Relaxed point defects in TbTeI (Pmmn)

Each is one defect in a periodic cell, named by the atoms that it adds and removes. Nearby atoms may have rearranged, and its site needn't be the most stable one. Unless it was free, the lattice is the bulk crystal's, which may come from another functional.

One interstitial H atom (HI16Tb16Te16, charge +1), loosely relaxed in r2SCAN+rVV10:
49
Lattice="-8.6671 0 8.6531 -8.6671 0 -8.6531 0 -12.2116 8.6531" pbc="T T T"
I -11.887 -1.527 -3.346
I -7.554 -1.518 -3.331
Tb -9.909 -7.634 -1.191
Tb -14.047 -1.537 -1.225
Tb -9.73 -1.518 -1.22
Tb -5.379 -1.517 -1.213
Te -9.74 -4.589 -1.027
Te -5.386 -4.587 -1.031
Te -7.545 -7.631 0.987
Te -16.219 -1.562 0.991
Te -11.891 -1.525 0.991
Te -7.557 -1.488 0.995
Te -3.22 -1.528 1.005
Tb -7.562 -10.821 1.128
Te -11.932 -7.633 1.064
Tb -7.561 -4.442 1.136
Tb -11.912 -4.562 1.178
Tb -3.214 -4.565 1.173
H -7.52 -7.644 2.678
I -9.697 -10.632 3.273
I -5.421 -10.63 3.27
I -14.066 -4.586 3.316
I -9.703 -4.632 3.274
I -5.418 -4.635 3.273
I -1.056 -4.586 3.311
I -11.828 -7.636 5.311
I -3.289 -7.639 5.32
I -11.891 -1.526 5.313
I -7.56 -1.538 5.317
I -7.557 -7.635 5.355
I -16.23 -7.621 5.539
Tb -13.874 -7.632 7.447
Tb -9.731 -1.538 7.435
Tb -9.707 -7.633 7.506
Tb -5.411 -7.633 7.511
Te -14.052 -10.677 7.615
Te -9.722 -10.679 7.622
Te -5.401 -10.681 7.628
Te -1.074 -10.678 7.618
Te -9.722 -4.586 7.622
Te -5.402 -4.586 7.621
Te -11.854 -7.634 9.707
Te -7.563 -7.63 9.7
Tb -11.882 -10.702 9.824
Tb -7.564 -10.667 9.837
Tb -3.239 -10.704 9.83
Tb -7.562 -4.595 9.833
I -9.727 -10.676 11.967
I -5.398 -10.675 11.965

One interstitial H atom (HI16Tb16Te16, charge -1), loosely relaxed in r2SCAN+rVV10:
49
Lattice="-8.6671 0 8.6531 -8.6671 0 -8.6531 0 -12.2116 8.6531" pbc="T T T"
I -11.867 -1.559 -3.317
I -7.574 -1.544 -3.236
Tb -14.081 -1.538 -1.208
Tb -9.746 -7.578 -1.13
Tb -5.414 -1.541 -1.094
Tb -9.767 -1.45 -1.137
Te -9.747 -4.516 -0.984
Te -5.42 -4.61 -0.916
Te -16.199 -1.458 1.022
Te -11.948 -1.455 1.005
Tb -7.299 -10.515 1.103
Te -11.93 -7.576 1.069
Te -7.607 -1.463 1.069
Te -3.23 -1.462 1.079
Te -7.77 -7.516 1.207
Tb -11.935 -4.496 1.178
Tb -7.602 -4.501 1.229
Tb -3.242 -4.501 1.232
I -9.605 -10.684 3.244
I -14.083 -4.544 3.328
I -9.805 -4.508 3.342
I -1.036 -4.529 3.348
I -5.409 -10.941 3.429
I -5.419 -4.518 3.361
I -7.636 -1.567 5.347
I -7.586 -7.592 5.391
I -3.25 -7.619 5.393
I -11.912 -1.543 5.433
I -16.143 -7.574 5.549
I -12.025 -7.557 5.552
Te -14.092 -10.801 7.247
Tb -9.753 -7.573 7.524
Tb -5.417 -7.637 7.531
Tb -9.721 -1.452 7.541
Te -9.818 -10.618 7.649
Te -5.42 -4.588 7.635
Te -5.411 -10.679 7.688
Te -1.014 -10.62 7.665
Te -9.756 -4.514 7.674
Tb -14.085 -7.802 7.907
H -14.082 -9.32 9.583
Tb -12.193 -10.518 9.746
Te -7.567 -7.579 9.725
Tb -7.648 -10.622 9.85
Tb -7.574 -4.5 9.835
Tb -3.18 -10.621 9.864
Te -11.73 -7.516 9.853
I -9.884 -10.671 11.885
I -5.418 -10.635 11.934

One interstitial H atom (HI16Tb16Te16, charge -3), relaxed in r2SCAN+rVV10:
49
Lattice="-8.6671 0 8.6531 -8.6671 0 -8.6531 0 -12.2116 8.6531" pbc="T T T"
I -11.876 -1.439 -3.327
I -7.606 -1.543 -3.247
Tb -14.092 -1.518 -1.167
Tb -9.787 -7.643 -1.128
Te -9.809 -4.61 -1.058
Tb -9.811 -1.545 -1.104
Tb -5.447 -1.461 -1.105
Te -5.418 -4.562 -1.021
Te -7.578 -7.662 1.043
Tb -12.208 -4.699 0.988
Te -16.233 -1.58 1.043
Te -3.236 -1.555 1.032
Tb -7.55 -10.766 1.097
Tb -7.65 -4.6 1.138
Tb -3.161 -4.631 1.109
Te -11.969 -1.577 1.06
Te -7.613 -1.563 1.073
Te -11.763 -7.715 1.197
I -5.405 -10.726 3.241
I -9.879 -4.56 3.173
I -5.412 -4.597 3.214
I -0.969 -4.572 3.165
I -9.7 -10.73 3.274
I -14.094 -4.384 3.347
I -7.622 -1.426 5.318
I -16.245 -7.632 5.404
I -11.882 -7.597 5.403
I -11.927 -1.51 5.411
I -7.499 -7.691 5.493
I -3.35 -7.688 5.51
Te -5.393 -4.429 7.166
Tb -14.053 -7.625 7.542
Tb -9.711 -1.599 7.522
Te -14.074 -10.658 7.557
Te -9.726 -10.713 7.569
Te -1.08 -10.721 7.606
Te -5.402 -10.626 7.643
Tb -9.697 -7.659 7.587
Te -9.677 -4.616 7.569
Tb -5.473 -7.394 7.89
H -5.42 -5.908 9.472
Tb -7.31 -4.737 9.609
Tb -11.903 -10.736 9.704
Tb -7.589 -10.692 9.752
Tb -3.239 -10.711 9.795
Te -11.936 -7.657 9.763
Te -7.758 -7.722 9.937
I -9.797 -10.757 11.897
I -5.413 -10.722 11.93

One interstitial H atom (HI16Tb16Te16, charge -2, atomic moments summing to 0.6 μB), loosely relaxed in r2SCAN+rVV10:
49
Lattice="-8.6671 0 8.6531 -8.6671 0 -8.6531 0 -12.2116 8.6531" pbc="T T T"
I -7.59 -1.518 -3.258
I -11.872 -1.432 -3.329
Tb -9.772 -7.655 -1.153
Tb -14.087 -1.508 -1.197
Tb -9.788 -1.566 -1.135
Tb -5.431 -1.468 -1.12
Te -9.81 -4.618 -1.048
Te -5.418 -4.559 -1.013
Te -7.575 -7.664 1.033
Tb -12.213 -4.713 1.017
Te -16.227 -1.577 1.007
Te -11.957 -1.574 1.022
Te -3.23 -1.557 1.028
Tb -7.564 -10.756 1.123
Tb -3.18 -4.619 1.145
Te -7.608 -1.565 1.052
Te -11.745 -7.718 1.18
Tb -7.65 -4.608 1.152
I -9.884 -4.561 3.178
I -5.418 -4.598 3.233
I -0.956 -4.568 3.17
I -9.701 -10.725 3.287
I -5.408 -10.713 3.264
I -14.093 -4.351 3.368
I -7.624 -1.441 5.312
I -16.247 -7.636 5.379
I -11.896 -7.617 5.385
I -11.926 -1.512 5.397
I -7.487 -7.68 5.5
I -3.36 -7.676 5.515
Te -5.387 -4.424 7.173
Tb -9.708 -7.659 7.537
Tb -14.069 -7.608 7.516
Tb -9.718 -1.584 7.499
Te -14.082 -10.651 7.579
Te -9.74 -10.719 7.591
Te -1.084 -10.724 7.619
Te -9.692 -4.617 7.593
Te -5.409 -10.626 7.658
Tb -5.459 -7.402 7.889
H -5.415 -5.93 9.48
Tb -7.296 -4.741 9.638
Tb -11.917 -10.739 9.749
Te -11.93 -7.657 9.717
Tb -7.59 -10.708 9.784
Tb -3.243 -10.718 9.814
Te -7.775 -7.728 9.896
I -9.797 -10.751 11.918
I -5.418 -10.725 11.945

One interstitial H atom (HI32Tb32Te32, atomic moments summing to 0.6 μB), relaxed in r2SCAN+rVV10:
97
Lattice="8.6671 -12.2116 -8.6531 8.6671 12.2116 -8.6531 8.6671 -12.2116 8.6531" pbc="T T T"
I 16.252 -4.579 -14.011
I 14.088 4.547 -11.964
I 14.033 -7.602 -11.874
I 14.083 -1.538 -11.944
I 18.409 -1.543 -11.941
Tb 16.254 -7.629 -9.828
Tb 20.586 -7.63 -9.826
Tb 11.917 -1.568 -9.81
Tb 16.249 -1.53 -9.812
Tb 11.918 4.531 -9.833
Te 16.225 -10.679 -9.705
Te 20.584 -10.681 -9.673
Te 16.246 -4.578 -9.652
Te 11.915 1.494 -9.669
Te 16.249 1.522 -9.677
Te 11.916 7.58 -9.691
Tb 11.917 -7.712 -9.644
Te 11.914 -4.619 -9.641
H 11.912 -9.525 -8.058
Tb 9.856 -10.64 -7.557
Tb 13.975 -10.641 -7.56
Te 9.661 -7.611 -7.552
Te 18.422 -7.634 -7.628
Te 22.749 -7.635 -7.629
Te 9.749 -1.527 -7.614
Te 14.085 -1.527 -7.614
Te 9.752 4.571 -7.634
Te 14.085 4.571 -7.634
Tb 18.386 -10.689 -7.491
Tb 22.782 -10.689 -7.492
Te 14.17 -7.611 -7.549
Tb 9.752 -4.563 -7.452
Tb 14.077 -4.564 -7.452
Tb 18.421 -4.58 -7.469
Tb 9.744 1.523 -7.473
Tb 14.086 1.523 -7.473
Tb 9.745 7.631 -7.489
I 11.915 -16.787 -5.364
I 16.247 -16.791 -5.358
I 20.582 -16.791 -5.358
I 7.663 -10.701 -5.411
I 16.17 -10.702 -5.413
I 20.585 -10.698 -5.376
I 11.917 -10.862 -5.338
I 7.57 -4.577 -5.334
I 11.914 -4.577 -5.313
I 16.258 -4.576 -5.334
I 20.584 -4.592 -5.336
I 7.577 1.535 -5.339
I 11.916 1.529 -5.346
I 14.095 -13.754 -3.288
I 18.418 -13.751 -3.291
I 18.415 -7.667 -3.311
I 9.758 -7.646 -3.304
I 14.078 -7.647 -3.304
I 5.42 -1.551 -3.327
I 18.417 -1.552 -3.327
I 9.753 -1.523 -3.313
I 14.085 -1.525 -3.313
I 9.75 4.587 -3.302
I 18.47 -19.821 -3.222
Te 3.25 1.431 -1.34
Tb 16.247 -19.84 -1.179
Tb 11.918 -13.74 -1.167
Tb 16.254 -13.741 -1.16
Tb 7.587 -7.637 -1.176
Tb 11.919 -7.632 -1.169
Tb 16.25 -7.637 -1.176
Tb 3.252 -1.632 -1.194
Tb 7.582 -1.521 -1.186
Tb 11.92 -1.522 -1.18
Tb 16.256 -1.521 -1.185
Te 16.276 -22.891 -1.052
Te 11.916 -16.79 -1.015
Te 16.252 -16.789 -1.001
Te 11.916 -10.686 -1.016
Te 16.251 -10.69 -1.025
Te 7.584 -4.582 -1.033
Te 11.917 -4.577 -1.031
Te 16.248 -4.582 -1.032
Te 9.754 -13.736 1.033
Te 14.082 -13.736 1.033
Te 9.75 -7.629 1.026
Te 14.087 -7.63 1.026
Te 1.097 -1.524 0.989
Te 5.406 -1.525 0.99
Te 9.745 -1.526 1.011
Te 14.093 -1.527 1.012
Tb 14.077 -16.792 1.182
Tb 9.743 -10.681 1.174
Tb 14.089 -10.682 1.174
Tb 5.419 -4.582 1.164
Tb 9.75 -4.577 1.166
Tb 14.082 -4.577 1.167
I 7.588 -10.677 3.313
I 11.917 -10.681 3.305
I 5.417 -7.624 5.347
